Relaxed point defects in Si18C20Al5N4P (Pm)

Each is one defect in a periodic cell, named by the atoms that it adds and removes. Nearby atoms may have rearranged, and its site needn't be the most stable one. Unless it was free, the lattice is the bulk crystal's, which may come from another functional.

N in place of one Al atom (Al19C80N17P4Si72, charge -3, atomic moments summing to 0.6 μB), loosely relaxed in r2SCAN:
192
Lattice="10.6781 -6.1667 0.0023 10.6781 6.1667 0.0023 -0.0074 0 15.1273" pbc="T T T"
Si 10.68 -6.154 0.013
Si 8.022 -4.61 0.016
Si 13.363 -4.6 0.016
Si 2.681 -1.537 0.015
Si 8.017 -1.544 0.001
Si 13.366 -1.543 0.004
Si 8.016 1.558 0.003
Si 13.358 1.56 0.009
Si 8.02 4.623 0.009
C 10.699 -3.066 1.836
C 13.401 -1.579 1.838
C 5.273 0.001 1.803
C 15.95 0.027 1.838
C 8.059 -4.547 1.876
C 13.403 -4.525 1.858
C 5.367 -3.061 1.891
C 16.063 -3.053 1.863
C 8.045 -1.59 1.858
C 10.606 0.014 1.858
C 21.299 0.02 1.875
C 8.049 1.621 1.864
C 13.385 1.63 1.868
C 10.712 3.099 1.891
C 8.059 4.577 1.868
C 13.384 4.591 1.877
Si 9.813 -4.593 2.49
Si 7.147 -3.069 2.469
Si 12.485 -3.042 2.476
Si 4.447 -1.498 2.488
Si 9.788 -1.539 2.452
Si 15.129 -1.527 2.507
Al 7.11 0.014 2.487
Al 12.478 0.005 2.484
Al 17.801 0.015 2.498
Al 1.814 0.056 2.528
Si 4.479 1.563 2.463
Si 9.787 1.556 2.457
Si 15.13 1.558 2.464
Si 7.142 3.103 2.467
Si 12.491 3.112 2.474
Si 9.797 4.649 2.465
N 12.25 -2.965 4.149
N 4.662 1.434 4.132
N 15.217 -1.397 4.218
N 9.833 -4.6 4.293
N 7.119 -3.066 4.294
N 4.451 -1.495 4.288
N 9.772 -1.505 4.263
N 9.807 1.569 4.273
N 15.129 1.587 4.275
N 7.155 3.111 4.286
N 12.455 3.126 4.298
N 9.823 4.649 4.279
N 7.176 0.002 4.392
N 17.847 0.018 4.403
N 1.822 0.064 4.422
N 12.471 0.052 4.388
Al 8.927 -3.075 4.926
Al 6.216 -1.492 4.94
Al 11.584 -1.502 4.909
Al 16.874 -1.522 4.924
Al 8.921 0.014 4.942
Al 14.264 -0.032 4.919
Al 19.624 0.042 4.949
Al 6.249 1.547 4.914
Al 16.909 1.531 4.939
Al 11.585 1.562 4.946
Al 8.915 3.115 4.933
Al 14.252 3.14 4.932
Al 11.608 4.713 4.958
Al 11.806 -4.473 5.06
Al 3.576 0.322 5.053
N 13.655 -3.994 5.938
C 8.856 -3.097 6.938
C 14.167 -3.147 6.949
C 8.864 3.07 6.935
C 14.2 3.052 6.94
C 6.202 -1.513 6.982
C 11.512 -1.511 6.964
C 16.87 -1.514 6.972
C 8.968 -0.01 6.976
C 14.298 -0.019 6.969
C 19.621 -0.027 6.989
C 6.199 1.456 6.969
C 11.53 1.481 6.978
C 16.865 1.475 6.979
C 11.528 4.661 6.995
C 11.446 -4.728 7.07
C 3.645 -0.098 7.065
Si 13.321 -1.56 7.541
Si 5.301 3.041 7.535
Si 10.618 -3.114 7.59
Si 8.011 -1.557 7.565
P 5.328 -0.036 7.581
P 10.67 -0.018 7.556
P 16.002 -0.028 7.551
Si 2.609 1.42 7.582
Si 8.007 1.525 7.564
Si 13.352 1.515 7.563
Si 18.681 1.523 7.57
Si 10.632 3.072 7.577
Si 15.971 3.066 7.573
Si 7.994 4.608 7.564
Si 13.352 4.579 7.595
P 10.63 6.139 7.594
C 13.338 -1.563 9.448
C 5.336 -0.016 9.426
C 10.669 -0.013 9.405
C 16.005 -0.014 9.405
C 5.311 3.066 9.446
C 10.649 6.132 9.439
C 10.655 -3.094 9.482
C 8 -1.554 9.465
C 2.643 1.506 9.489
C 7.998 1.533 9.461
C 13.336 1.524 9.461
C 18.675 1.529 9.47
C 10.658 3.067 9.471
C 15.998 3.071 9.47
C 7.991 4.606 9.463
C 13.328 4.593 9.488
Si 11.551 -4.637 10.091
Si 8.885 -3.094 10.099
Si 14.216 -3.11 10.08
Si 6.226 -1.563 10.085
Si 11.565 -1.564 10.077
Si 16.894 -1.569 10.071
Si 3.534 -0.023 10.093
Si 8.877 -0.009 10.078
Si 14.212 -0.019 10.076
Si 19.544 -0.02 10.096
Si 6.221 1.541 10.075
Si 11.563 1.538 10.078
Si 16.899 1.537 10.081
Si 8.885 3.072 10.094
Si 14.223 3.063 10.101
Si 11.556 4.596 10.098
C 11.551 -4.639 11.967
C 8.886 -3.089 11.972
C 14.226 -3.089 11.957
C 6.219 -1.543 11.961
C 11.56 -1.537 11.954
C 16.894 -1.542 11.951
C 3.558 -0.01 11.97
C 8.899 -0.001 11.954
C 14.235 -0.007 11.956
C 19.568 -0.009 11.971
C 6.219 1.535 11.952
C 11.558 1.531 11.957
C 16.895 1.528 11.961
C 8.889 3.08 11.969
C 14.226 3.072 11.971
C 11.556 4.624 11.972
Si 9.777 -4.631 12.607
Si 7.108 -3.089 12.602
Si 12.449 -3.088 12.595
Si 4.44 -1.553 12.603
Si 9.782 -1.543 12.596
Si 15.12 -1.549 12.597
Si 1.775 -0.003 12.617
Si 7.116 -0.001 12.601
Si 12.454 -0.002 12.607
Si 17.789 -0.007 12.613
Si 4.442 1.542 12.599
Si 9.783 1.542 12.601
Si 15.118 1.538 12.604
Si 7.109 3.082 12.594
Si 12.449 3.08 12.604
Si 9.781 4.621 12.611
C 9.784 -4.623 14.468
C 7.11 -3.081 14.47
C 12.451 -3.075 14.456
C 4.443 -1.547 14.461
C 9.785 -1.534 14.459
C 15.129 -1.536 14.456
C 1.781 0.009 14.492
C 7.122 0.006 14.474
C 12.457 0.009 14.484
C 17.797 0.004 14.49
C 4.452 1.553 14.46
C 9.788 1.551 14.472
C 15.123 1.552 14.469
C 7.117 3.091 14.46
C 12.451 3.091 14.473
C 9.79 4.63 14.48
Si 5.337 -3.074 15.123
Si 10.674 -3.077 15.103
Si 16.022 -3.069 15.118
Si 5.327 -0.001 15.107
Si 10.668 0.005 15.125
Si 16.004 0.01 15.127
Si 10.682 3.091 15.121

N in place of one Si atom (Al20C80N17P4Si71, charge +1), loosely relaxed in r2SCAN:
192
Lattice="10.6781 -6.1667 0.0023 10.6781 6.1667 0.0023 -0.0074 0 15.1273" pbc="T T T"
Si 8.013 -4.614 0.011
Si 8.016 -1.557 0.011
Si 13.35 -1.547 0.008
Si 10.668 0.001 0.009
Si 16.011 0.006 0.008
Si 21.34 0.002 0.009
Si 8.018 1.552 0.008
Si 13.352 1.553 0.013
Si 8.016 4.621 0.01
Si 13.35 4.61 0.008
C 13.397 -4.555 1.823
C 5.246 0.019 1.816
C 8.04 -4.558 1.874
C 5.365 -3.081 1.893
C 10.704 -3.083 1.894
C 8.04 -1.606 1.874
C 13.378 -1.602 1.867
C 10.596 0.001 1.873
C 15.936 0.001 1.87
C 21.274 0.002 1.872
C 8.043 1.609 1.867
C 13.38 1.609 1.877
C 5.358 3.071 1.852
C 10.703 3.085 1.898
C 8.04 4.562 1.872
C 13.377 4.56 1.867
Si 4.436 -1.538 2.44
Si 15.115 -1.545 2.447
Si 4.439 1.547 2.44
Si 9.777 -4.622 2.463
Si 7.139 -3.082 2.472
Si 12.482 -3.082 2.453
Si 9.779 -1.542 2.465
Al 1.785 0.005 2.465
Al 7.115 0.004 2.466
Al 12.458 0.002 2.49
Al 17.798 0.002 2.489
Si 9.779 1.545 2.464
Si 15.116 1.546 2.466
Si 7.138 3.082 2.455
Si 12.477 3.084 2.473
Si 9.778 4.623 2.466
N 9.789 -4.621 4.278
N 7.109 -3.082 4.298
N 12.452 -3.089 4.283
N 4.455 -1.536 4.261
N 9.79 -1.543 4.283
N 15.132 -1.548 4.266
N 4.451 1.545 4.256
N 9.788 1.546 4.281
N 15.128 1.546 4.284
N 7.103 3.085 4.286
N 12.45 3.086 4.3
N 9.789 4.623 4.283
N 1.791 0.006 4.378
N 7.123 0.001 4.38
N 12.468 -0.001 4.399
N 17.807 0.002 4.398
Al 8.894 -3.083 4.948
Al 14.235 -3.084 4.936
Al 3.565 0.002 4.942
Al 6.226 1.528 4.947
Al 8.891 3.083 4.948
Al 14.235 3.09 4.947
Al 11.566 -4.639 4.953
Al 6.228 -1.526 4.952
Al 11.57 -1.53 4.958
Al 16.906 -1.526 4.955
Al 8.9 0.002 4.955
Al 14.244 -0.003 4.956
Al 19.582 0.002 4.959
Al 11.567 1.528 4.963
Al 16.906 1.528 4.961
Al 11.57 4.644 4.958
C 8.868 -3.082 6.943
C 14.208 -3.085 6.936
C 11.537 -4.672 6.981
C 6.198 -1.492 6.98
C 11.542 -1.495 6.992
C 16.877 -1.492 6.983
C 3.633 0.003 6.972
C 8.967 0.004 6.99
C 14.308 -0.003 6.99
C 19.649 0.001 6.983
C 6.195 1.494 6.976
C 11.537 1.495 6.991
C 16.875 1.495 6.985
C 8.865 3.081 6.952
C 14.207 3.09 6.952
C 11.543 4.675 6.991
Si 8.015 -4.625 7.581
Si 10.637 -3.083 7.587
Si 15.976 -3.083 7.576
Si 13.361 -1.55 7.594
Si 2.683 -1.529 7.592
Si 8.015 -1.541 7.582
P -0.002 0.001 7.57
P 5.337 0.002 7.56
P 10.676 0.001 7.577
P 16.016 0.001 7.574
Si 2.676 1.541 7.568
Si 8.003 1.542 7.593
Si 13.355 1.542 7.588
Si 10.637 3.085 7.593
Si 15.977 3.084 7.589
Si 8.016 4.628 7.582
C 10.672 -6.165 9.416
C 5.334 -0.002 9.406
C 10.671 -0.001 9.425
C 16.013 0 9.418
C 8.003 -4.623 9.473
C 13.339 -4.623 9.464
C 10.665 -3.085 9.476
C 16.006 -3.08 9.467
C 13.356 -1.567 9.51
C 2.679 -1.518 9.508
C 8.002 -1.543 9.473
C 7.975 1.543 9.51
C 13.345 1.544 9.484
C 10.664 3.087 9.486
C 16.006 3.084 9.478
C 8.003 4.625 9.474
Si 11.563 -4.615 10.085
Si 8.891 -3.084 10.104
Si 14.256 -3.128 10.114
Si 6.23 -1.554 10.085
Si 11.569 -1.558 10.095
Si 16.909 -1.547 10.086
Si 3.568 0.046 10.101
Si 8.872 -0.001 10.099
Si 14.224 -0.005 10.099
Si 19.558 0.002 10.095
Si 6.175 1.551 10.097
Si 11.566 1.552 10.096
Si 16.908 1.551 10.09
Si 8.883 3.086 10.11
Si 14.236 3.09 10.111
Si 11.57 4.625 10.096
C 11.552 -4.632 11.964
C 14.33 -3.26 12.048
C 8.89 -3.083 11.978
C 6.222 -1.54 11.964
C 11.583 -1.55 11.971
C 16.901 -1.529 11.965
C 8.873 0.014 11.976
C 14.238 -0.03 11.977
C 19.575 0.002 11.974
C 3.66 0.177 12.041
C 6.019 1.535 12.035
C 11.558 1.535 11.973
C 16.898 1.535 11.968
C 8.864 3.07 11.983
C 14.23 3.112 11.983
C 11.581 4.648 11.973
Si 9.777 -4.623 12.611
Si 7.113 -3.088 12.604
Si 12.461 -3.125 12.621
Si 15.152 -1.574 12.63
Si 4.472 -1.513 12.627
Si 9.779 -1.549 12.617
Si 1.786 0.041 12.633
Si 7.074 -0.01 12.635
Si 12.456 -0.004 12.623
Si 17.795 0.005 12.62
N 4.44 1.543 12.6
Si 9.777 1.544 12.616
Si 15.129 1.543 12.618
Si 7.069 3.095 12.621
Si 12.45 3.088 12.609
Si 9.778 4.63 12.617
C 4.441 1.541 14.255
C 9.781 -4.622 14.482
C 7.108 -3.084 14.475
C 12.441 -3.079 14.475
C 4.444 -1.552 14.481
C 9.783 -1.543 14.485
C 15.122 -1.539 14.484
C 1.77 -0.004 14.498
C 7.118 -0.002 14.5
C 12.452 0.001 14.503
C 17.792 0.002 14.502
C 9.783 1.545 14.485
C 15.121 1.544 14.486
C 7.113 3.086 14.475
C 12.446 3.083 14.477
C 9.783 4.622 14.485
Si 13.338 -4.615 15.077
Si 5.341 -3.089 15.121
Si 10.669 -3.084 15.122
Si 5.324 -0.005 15.071
Si 5.34 3.089 15.064
Si 10.676 3.083 15.125

N in place of one Si atom (Al20C80N17P4Si71, charge -1), loosely relaxed in r2SCAN:
192
Lattice="10.6781 -6.1667 0.0023 10.6781 6.1667 0.0023 -0.0074 0 15.1273" pbc="T T T"
Si 8.031 -4.611 0.007
Si 8.03 -1.556 0.007
Si 5.314 0.01 0
Si 15.992 -0.01 0.003
Si 13.35 1.546 0.007
Si 8.012 1.552 0.009
Si 8.012 4.614 0.009
Si 13.35 4.62 0.007
C 13.239 -4.345 1.833
C 13.24 -1.821 1.834
C 8.099 -4.544 1.875
C 5.374 -3.083 1.899
C 10.969 -3.084 1.858
C 8.1 -1.622 1.875
C 5.195 0.039 1.868
C 10.604 0.012 1.861
C 15.873 -0.039 1.87
C 21.282 -0.012 1.863
C 8.033 1.608 1.872
C 13.365 1.581 1.877
C 5.352 3.083 1.888
C 10.695 3.083 1.894
C 8.033 4.559 1.872
C 13.365 4.586 1.877
N 12.479 -3.084 2.048
Si 9.875 -4.605 2.476
Si 7.167 -3.083 2.474
Si 9.876 -1.562 2.476
Si 15.031 -1.611 2.477
Si 4.426 -1.535 2.464
Al 12.453 -0.081 2.494
Al 7.111 -0.001 2.476
Al 17.788 0.001 2.479
Al 1.775 0.081 2.492
Si 9.774 1.541 2.461
Si 15.104 1.535 2.466
Si 4.352 1.611 2.475
Si 7.126 3.083 2.471
Si 12.467 3.083 2.472
Si 9.775 4.625 2.461
N 9.804 -4.629 4.284
N 7.119 -3.083 4.299
N 15.112 -1.562 4.288
N 4.447 -1.542 4.278
N 9.804 -1.537 4.284
N 9.784 1.546 4.276
N 15.125 1.542 4.281
N 4.434 1.562 4.286
N 7.105 3.083 4.295
N 12.443 3.083 4.298
N 9.784 4.621 4.276
N 1.782 0.005 4.397
N 7.122 0.001 4.387
N 12.46 -0.004 4.399
N 17.8 -0.001 4.389
N 12.427 -3.082 4.677
Al 8.921 -3.083 4.94
Al 8.907 -0.005 4.948
Al 19.585 0.005 4.95
Al 8.89 3.083 4.944
Al 14.229 3.083 4.947
Al 11.586 -4.609 5.004
Al 14.174 -3.083 4.999
Al 11.586 -1.557 5.005
Al 6.228 -1.528 4.956
Al 16.888 -1.532 4.952
Al 3.554 0.015 4.951
Al 14.232 -0.015 4.953
Al 6.21 1.531 4.95
Al 11.564 1.517 4.954
Al 16.906 1.528 4.958
Al 11.564 4.649 4.954
C 8.872 -3.084 6.939
C 8.868 3.083 6.94
C 14.208 3.083 6.942
C 11.527 -4.702 7.028
C 14.24 -3.084 7.003
C 6.2 -1.496 6.98
C 11.527 -1.466 7.029
C 16.88 -1.493 6.983
C 3.632 0 6.979
C 8.97 0.002 6.98
C 14.311 -0.001 6.982
C 19.648 -0.003 6.982
C 6.202 1.492 6.981
C 11.535 1.497 6.984
C 16.878 1.495 6.983
C 11.535 4.669 6.984
Si 8.02 -4.627 7.577
Si 10.647 -3.084 7.583
Si 15.987 -3.084 7.604
Si 2.675 -1.54 7.577
Si 8.02 -1.541 7.577
Si 13.354 -1.546 7.587
P 5.339 0.001 7.567
P 10.675 0.005 7.586
P 16.017 -0.002 7.569
Si 2.676 1.544 7.584
Si 8.016 1.538 7.577
Si 13.353 1.538 7.579
Si 10.638 3.082 7.583
Si 15.977 3.082 7.585
Si 8.016 4.627 7.577
P 10.675 6.16 7.586
C 5.335 -0.001 9.413
C 10.665 0.011 9.427
C 16.014 -0.001 9.416
C 10.665 6.154 9.426
C 8.004 -4.626 9.471
C 10.664 -3.084 9.476
C 8.004 -1.543 9.471
C 13.345 -1.54 9.478
C 2.667 1.538 9.475
C 8.005 1.542 9.469
C 13.341 1.542 9.472
C 5.342 3.082 9.485
C 10.665 3.082 9.473
C 16.004 3.082 9.476
C 8.005 4.622 9.47
C 13.341 4.622 9.472
Si 11.566 -4.621 10.079
Si 8.894 -3.084 10.101
Si 14.237 -3.084 10.092
Si 6.23 -1.551 10.088
Si 16.912 -1.552 10.092
Si 11.566 -1.547 10.079
Si 3.542 -0.001 10.089
Si 8.879 0.003 10.095
Si 14.22 0 10.092
Si 19.557 -0.004 10.097
Si 6.234 1.55 10.089
Si 16.908 1.55 10.09
Si 11.565 1.553 10.091
Si 8.892 3.082 10.1
Si 14.229 3.082 10.104
Si 11.565 4.612 10.09
C 11.558 -4.638 11.951
C 8.891 -3.084 11.974
C 14.236 -3.084 11.959
C 6.22 -1.536 11.968
C 11.557 -1.53 11.951
C 16.904 -1.533 11.967
C 3.562 -0.004 11.966
C 8.894 0.001 11.972
C 14.24 0.002 11.969
C 19.573 -0.002 11.974
C 6.225 1.531 11.964
C 11.558 1.539 11.966
C 16.899 1.535 11.97
C 8.89 3.082 11.975
C 14.229 3.082 11.979
C 11.558 4.627 11.966
Si 9.786 -4.627 12.598
Si 7.113 -3.084 12.602
Si 12.451 -3.084 12.557
Si 4.444 -1.544 12.607
Si 9.786 -1.541 12.599
Si 15.125 -1.546 12.595
Si 1.775 -0.003 12.602
Si 7.114 -0.002 12.62
Si 12.453 0.001 12.604
Si 17.792 0.001 12.622
Si 4.447 1.544 12.592
Si 9.782 1.543 12.608
Si 15.122 1.543 12.61
Si 7.11 3.082 12.601
Si 12.448 3.083 12.605
Si 9.782 4.622 12.608
C 12.449 -3.084 14.402
C 9.789 -4.627 14.467
C 7.114 -3.084 14.475
C 4.444 -1.546 14.481
C 9.79 -1.541 14.467
C 15.125 -1.549 14.46
C 1.775 -0.003 14.481
C 7.11 -0.005 14.51
C 12.453 0.002 14.484
C 17.788 0.003 14.512
C 4.447 1.547 14.458
C 9.782 1.544 14.481
C 15.122 1.544 14.483
C 7.106 3.083 14.474
C 12.447 3.083 14.479
C 9.782 4.621 14.481
Si 13.336 -4.596 15.084
Si 5.342 -3.084 15.119
Si 10.703 -3.084 15.076
Si 13.336 -1.572 15.085
Si 10.666 0 15.127
Si 21.344 0 15.129
Si 5.33 3.083 15.112
Si 10.674 3.083 15.12

N in place of one Si atom (Al20C80N17P4Si71, charge -3), loosely relaxed in r2SCAN:
192
Lattice="10.6781 -6.1667 0.0023 10.6781 6.1667 0.0023 -0.0074 0 15.1273" pbc="T T T"
Si 8.016 -4.613 0.015
Si 5.345 -3.084 0.003
Si 8.016 -1.556 0.015
Si 5.328 -0.001 0.001
Si 16.007 -0.002 0.002
Si 8.015 1.551 0.008
Si 8.015 4.613 0.008
C 8.052 -4.56 1.883
C 13.385 -4.559 1.857
C 5.382 -3.084 1.911
C 10.712 -3.085 1.89
C 8.053 -1.608 1.882
C 13.385 -1.611 1.856
C 5.266 0 1.865
C 10.6 -0.003 1.861
C 15.944 -0.002 1.867
C 21.278 0.001 1.865
C 8.046 1.607 1.872
C 13.393 1.61 1.857
C 5.369 3.082 1.889
C 10.71 3.082 1.892
C 8.046 4.558 1.872
C 13.39 4.557 1.859
Si 9.792 -4.62 2.487
Si 7.166 -3.083 2.512
Si 12.484 -3.085 2.481
Si 9.792 -1.55 2.486
Si 4.448 -1.544 2.469
Si 15.119 -1.544 2.464
Al 1.788 -0.002 2.477
Al 7.128 -0.002 2.498
Al 12.468 0.002 2.472
Al 17.806 0 2.5
Si 4.441 1.542 2.462
Si 9.786 1.538 2.468
Si 15.127 1.542 2.471
Si 7.144 3.082 2.476
Si 12.488 3.082 2.47
Si 9.786 4.625 2.469
N 9.812 -4.621 4.289
N 7.161 -3.082 4.348
N 12.463 -3.086 4.287
N 9.813 -1.551 4.29
N 4.47 -1.546 4.278
N 15.137 -1.545 4.272
N 12.487 0.016 4.345
N 4.458 1.543 4.27
N 9.797 1.539 4.276
N 15.15 1.542 4.28
N 7.115 3.082 4.297
N 12.465 3.082 4.285
N 9.797 4.622 4.277
N 1.806 -0.015 4.353
N 7.14 0.001 4.397
N 17.818 -0.003 4.399
Al 11.59 -4.647 5.021
Al 14.232 -3.084 4.963
Al 6.252 -1.528 4.987
Al 11.598 -1.519 5.009
Al 16.911 -1.526 4.972
Al 3.562 -0.001 4.97
Al 8.92 -0.018 4.986
Al 14.24 -0.003 4.973
Al 19.598 0.014 4.989
Al 6.232 1.523 4.97
Al 11.584 1.52 4.968
Al 16.934 1.529 4.989
Al 8.906 3.08 4.959
Al 14.248 3.08 4.958
Al 11.584 4.642 4.97
Al 8.975 -3.088 5.095
C 11.639 -4.865 6.93
C 14.211 -3.087 6.938
C 11.674 -1.287 6.91
C 8.867 3.076 6.944
C 14.23 3.078 6.944
C 6.209 -1.489 6.995
C 16.886 -1.497 6.988
C 3.656 -0.005 6.982
C 8.988 0.001 6.991
C 14.347 0.001 6.985
C 19.668 -0.02 6.994
C 6.205 1.492 6.986
C 11.534 1.536 6.978
C 16.897 1.494 6.996
C 11.536 4.617 6.979
C 8.939 -3.083 7.153
Si 13.309 -4.637 7.548
Si 13.323 -1.532 7.548
P 0.052 -0.002 7.529
P 10.732 -0.013 7.533
Si 8.037 -4.639 7.605
Si 15.964 -3.086 7.577
Si 2.676 -1.543 7.559
Si 8.031 -1.537 7.615
P 5.336 -0.009 7.564
P 16.026 0.009 7.569
Si 8.027 1.527 7.575
Si 13.355 1.531 7.56
Si 10.647 3.077 7.573
Si 15.999 3.082 7.589
Si 8.029 4.625 7.578
N 10.153 -2.923 7.906
C 10.488 -3.063 9.319
C 5.32 0.003 9.415
C 10.662 0.018 9.389
C 16.006 -0.005 9.418
C 10.66 6.139 9.388
C 13.327 -4.621 9.452
C 15.996 -3.086 9.473
C 7.966 -1.525 9.498
C 13.329 -1.547 9.454
C 7.996 1.541 9.472
C 13.337 1.539 9.464
C 18.654 1.523 9.497
C 10.656 3.079 9.472
C 15.999 3.081 9.482
C 7.997 4.617 9.474
C 13.336 4.622 9.465
Si 11.508 -4.595 9.964
Si 11.514 -1.568 9.984
Si 8.83 -3.08 10.119
Si 14.208 -3.085 10.074
Si 16.9 -1.555 10.08
Si 6.209 -1.543 10.09
Si 3.52 0.012 10.068
Si 8.883 -0.003 10.078
Si 14.204 -0.014 10.07
Si 19.562 -0.004 10.081
Si 6.221 1.55 10.077
Si 11.555 1.541 10.067
Si 16.894 1.541 10.09
Si 8.889 3.079 10.094
Si 14.221 3.081 10.089
Si 11.554 4.618 10.067
C 11.533 -4.614 11.907
C 11.536 -1.553 11.913
C 8.856 -3.085 11.996
C 14.22 -3.085 11.963
C 6.203 -1.534 11.976
C 16.892 -1.538 11.966
C 3.548 0.002 11.96
C 8.893 0.001 11.97
C 14.228 -0.004 11.962
C 19.571 -0.005 11.973
C 6.214 1.533 11.964
C 11.552 1.532 11.956
C 16.884 1.531 11.976
C 8.885 3.08 11.977
C 14.22 3.082 11.974
C 11.551 4.63 11.956
Si 9.773 -4.619 12.587
Si 7.09 -3.084 12.61
Si 12.43 -3.085 12.561
Si 9.774 -1.551 12.589
Si 4.429 -1.541 12.601
Si 15.112 -1.548 12.594
Si 1.757 0.014 12.576
Si 7.111 -0.002 12.609
Si 12.438 -0.016 12.582
Si 17.79 -0.002 12.611
Si 4.434 1.544 12.592
Si 9.78 1.54 12.6
Si 15.109 1.539 12.602
Si 7.106 3.081 12.595
Si 12.439 3.082 12.589
Si 9.779 4.622 12.6
C 12.442 -3.086 14.45
C 9.781 -4.623 14.473
C 7.102 -3.085 14.486
C 4.442 -1.546 14.479
C 9.781 -1.547 14.473
C 15.122 -1.546 14.473
C 1.768 0.004 14.478
C 7.114 -0.002 14.501
C 12.448 -0.007 14.481
C 17.793 -0.001 14.503
C 4.443 1.543 14.471
C 9.783 1.543 14.478
C 15.121 1.543 14.481
C 7.108 3.081 14.472
C 12.444 3.082 14.465
C 9.783 4.62 14.479
Si 13.342 -4.612 15.121
Si 10.677 -3.085 15.114
Si 13.342 -1.558 15.12
Si 10.659 -0.006 15.125
Si 21.337 0.002 15.128
Si 13.344 1.55 15.124
Si 5.336 3.082 15.113
Si 10.677 3.081 15.117
Si 13.343 4.615 15.125
